Relaxed structures: Fm-3m MgS(100) on R3m GeTe(11-20)

6 cells of MgS(100) on 3 of GeTe(11-20), with [011] along [1-100]; the film is strained by −1.2% and −2.2% in the plane and +1.2% along its normal. The learned potential PET-MAD placed the film on the substrate, for up to three pairs of terminations. DFT then relaxed up to 6 Å on each side of the interface, with the rest of the substrate held and the rest of the film rigid, and the same atoms of each slab alone.

The interface (33 Ge, 42 Mg, 42 S and 33 Te atoms), relaxed in r2SCAN+rVV10:
150
Lattice="-4.0385 6.0019 0 -8.92 -6.0019 0 0 0 53.76" pbc="T T F"
Te -9.135 -3.241 6.934
Te -8.854 2.761 6.934
Te -4.534 2.761 6.934
Ge -8.939 0.068 7.204
Ge -4.619 0.068 7.204
Ge -0.3 0.068 7.204
Ge -6.84 -3.065 8.815
Ge -6.559 2.937 8.815
Ge -2.24 2.937 8.815
Te -11.156 -0.219 9.008
Te -6.836 -0.219 9.008
Te -2.517 -0.219 9.008
Te -9.098 -3.207 11.201
Te -4.778 -3.207 11.201
Te -4.497 2.795 11.201
Ge -8.726 0.078 11.28
Ge -4.406 0.078 11.28
Ge -0.087 0.078 11.28
Ge -6.639 -3.014 13.264
Te -11.106 -0.207 13.264
Te -6.787 -0.207 13.264
Te -2.467 -0.207 13.264
Ge -6.358 2.988 13.264
Ge -2.038 2.988 13.264
Te -9.087 -3.208 15.353
Te -4.768 -3.208 15.353
Ge -8.658 -0.013 15.353
Ge -4.338 -0.013 15.353
Ge -0.019 -0.013 15.353
Te -4.487 2.794 15.353
Ge -6.639 -3.014 17.441
Te -11.106 -0.207 17.441
Te -6.787 -0.207 17.441
Te -2.467 -0.207 17.441
Ge -6.358 2.988 17.441
Ge -2.038 2.988 17.441
Te -9.087 -3.208 19.529
Te -4.768 -3.208 19.529
Ge -8.658 -0.013 19.529
Ge -4.338 -0.013 19.529
Ge -0.019 -0.013 19.529
Te -4.487 2.794 19.529
Ge -6.639 -3.014 21.618
Te -11.106 -0.207 21.618
Te -6.787 -0.207 21.618
Te -2.467 -0.207 21.618
Ge -6.358 2.988 21.618
Ge -2.038 2.988 21.618
Ge -8.735 0.063 23.593
Ge -4.414 0.073 23.592
Ge -0.088 0.086 23.594
Te -9.092 -3.202 23.679
Te -4.793 -3.217 23.696
Te -4.495 2.789 23.669
Te -6.845 -0.229 25.826
Te -11.219 -0.195 25.851
Te -2.548 -0.217 25.883
Ge -6.546 2.918 25.925
Ge -6.815 -3.078 25.965
Ge -2.278 2.964 25.955
Ge -8.955 0.048 27.665
Ge -4.649 0.088 27.68
Ge -0.334 0.125 27.732
Te -9.178 -3.194 27.842
Te -8.807 2.726 27.839
Te -4.532 2.781 27.782
S -9.021 -0.296 30.918
S -7.012 -3.309 31.023
Mg -9.504 -2.82 31.014
S -4.02 -1.269 30.997
S -1.066 0.658 30.973
S -6.064 1.672 31.01
S -3.071 3.709 31.019
Mg -8.557 2.225 31.057
Mg -5.571 4.165 31.14
Mg -6.525 -0.82 31.184
Mg -11.518 0.197 31.193
Mg -3.559 1.218 31.178
Mg -7.009 -3.305 33.626
Mg -4.025 -1.311 33.629
Mg -9.022 -0.307 33.624
Mg -1.06 0.698 33.628
Mg -6.063 1.697 33.628
Mg -3.066 3.694 33.632
S -9.5 -2.805 33.651
S -6.53 -0.806 33.696
S -11.517 0.194 33.697
S -3.554 1.195 33.697
S -8.552 2.193 33.661
S -5.57 4.195 33.687
S -7.004 -3.308 36.291
Mg -9.501 -2.807 36.291
S -4.031 -1.307 36.291
Mg -6.527 -0.807 36.291
S -9.024 -0.307 36.291
Mg -11.52 0.194 36.291
S -1.058 0.694 36.291
Mg -3.554 1.194 36.291
S -6.05 1.694 36.291
Mg -8.546 2.194 36.291
S -3.077 3.695 36.291
Mg -5.573 4.195 36.291
Mg -7.004 -3.308 38.913
S -9.501 -2.807 38.913
Mg -4.031 -1.307 38.913
S -6.527 -0.807 38.913
Mg -9.024 -0.307 38.913
S -11.52 0.194 38.913
Mg -1.058 0.694 38.913
S -3.554 1.194 38.913
Mg -6.05 1.694 38.913
S -8.546 2.194 38.913
Mg -3.077 3.695 38.913
S -5.573 4.195 38.913
S -7.004 -3.308 41.535
Mg -9.501 -2.807 41.535
S -4.031 -1.307 41.535
Mg -6.527 -0.807 41.535
S -9.024 -0.307 41.535
Mg -11.52 0.194 41.535
S -1.058 0.694 41.535
Mg -3.554 1.194 41.535
S -6.05 1.694 41.535
Mg -8.546 2.194 41.535
S -3.077 3.695 41.535
Mg -5.573 4.195 41.535
S -9.501 -2.811 44.124
S -6.528 -0.81 44.124
S -11.52 0.19 44.124
S -3.554 1.191 44.124
S -8.547 2.191 44.124
S -5.573 4.192 44.124
Mg -7.005 -3.31 44.21
Mg -4.031 -1.309 44.21
Mg -9.024 -0.309 44.21
Mg -1.058 0.691 44.21
Mg -6.051 1.692 44.21
Mg -3.077 3.692 44.21
Mg -9.502 -2.81 46.651
Mg -6.529 -0.81 46.651
Mg -11.521 0.191 46.651
Mg -3.556 1.191 46.651
Mg -8.548 2.191 46.651
Mg -5.575 4.192 46.651
S -7.005 -3.312 46.843
S -4.031 -1.311 46.843
S -9.024 -0.311 46.843
S -1.058 0.689 46.843
S -6.051 1.69 46.843
S -3.077 3.69 46.843

The strained slab of Fm-3m MgS(100) alone (42 Mg and 42 S atoms), relaxed in r2SCAN+rVV10:
84
Lattice="-4.0385 6.0019 0 -8.92 -6.0019 0 0 0 30.24" pbc="T T F"
S -7.002 -3.306 7.175
S -4.028 -1.305 7.175
S -9.021 -0.305 7.175
S -1.055 0.695 7.175
S -6.047 1.696 7.175
S -3.074 3.696 7.175
Mg -9.498 -2.806 7.37
Mg -6.525 -0.805 7.37
Mg -11.517 0.195 7.37
Mg -3.551 1.195 7.37
Mg -8.544 2.196 7.37
Mg -5.571 4.196 7.37
Mg -7.001 -3.306 9.827
Mg -4.028 -1.305 9.827
Mg -9.021 -0.305 9.827
Mg -1.055 0.696 9.827
Mg -6.047 1.696 9.827
Mg -3.074 3.697 9.827
S -9.498 -2.805 9.893
S -6.524 -0.805 9.893
S -11.517 0.196 9.893
S -3.551 1.196 9.893
S -8.543 2.196 9.893
S -5.57 4.197 9.893
S -7.001 -3.304 12.497
Mg -9.497 -2.804 12.497
S -4.028 -1.304 12.497
Mg -6.524 -0.804 12.497
S -9.02 -0.303 12.497
Mg -11.517 0.197 12.497
S -1.054 0.697 12.497
Mg -3.551 1.197 12.497
S -6.047 1.697 12.497
Mg -8.543 2.197 12.497
S -3.074 3.698 12.497
Mg -5.57 4.198 12.497
Mg -7.001 -3.304 15.12
S -9.497 -2.804 15.12
Mg -4.028 -1.304 15.12
S -6.524 -0.804 15.12
Mg -9.02 -0.303 15.12
S -11.517 0.197 15.12
Mg -1.054 0.697 15.12
S -3.551 1.197 15.12
Mg -6.047 1.697 15.12
S -8.543 2.197 15.12
Mg -3.074 3.698 15.12
S -5.57 4.198 15.12
S -7.001 -3.304 17.742
Mg -9.497 -2.804 17.742
S -4.028 -1.304 17.742
Mg -6.524 -0.804 17.742
S -9.02 -0.303 17.742
Mg -11.517 0.197 17.742
S -1.054 0.697 17.742
Mg -3.551 1.197 17.742
S -6.047 1.697 17.742
Mg -8.543 2.197 17.742
S -3.074 3.698 17.742
Mg -5.57 4.198 17.742
S -9.498 -2.808 20.331
S -6.524 -0.807 20.331
S -11.517 0.194 20.331
S -3.551 1.194 20.331
S -8.543 2.194 20.331
S -5.57 4.195 20.331
Mg -7.001 -3.307 20.417
Mg -4.028 -1.306 20.417
Mg -9.021 -0.306 20.417
Mg -1.055 0.695 20.417
Mg -6.047 1.695 20.417
Mg -3.074 3.696 20.417
Mg -9.499 -2.807 22.858
Mg -6.526 -0.807 22.858
Mg -11.518 0.194 22.858
Mg -3.552 1.194 22.858
Mg -8.545 2.194 22.858
Mg -5.572 4.195 22.858
S -7.001 -3.309 23.05
S -4.028 -1.308 23.05
S -9.021 -0.308 23.05
S -1.055 0.693 23.05
S -6.047 1.693 23.05
S -3.074 3.694 23.05
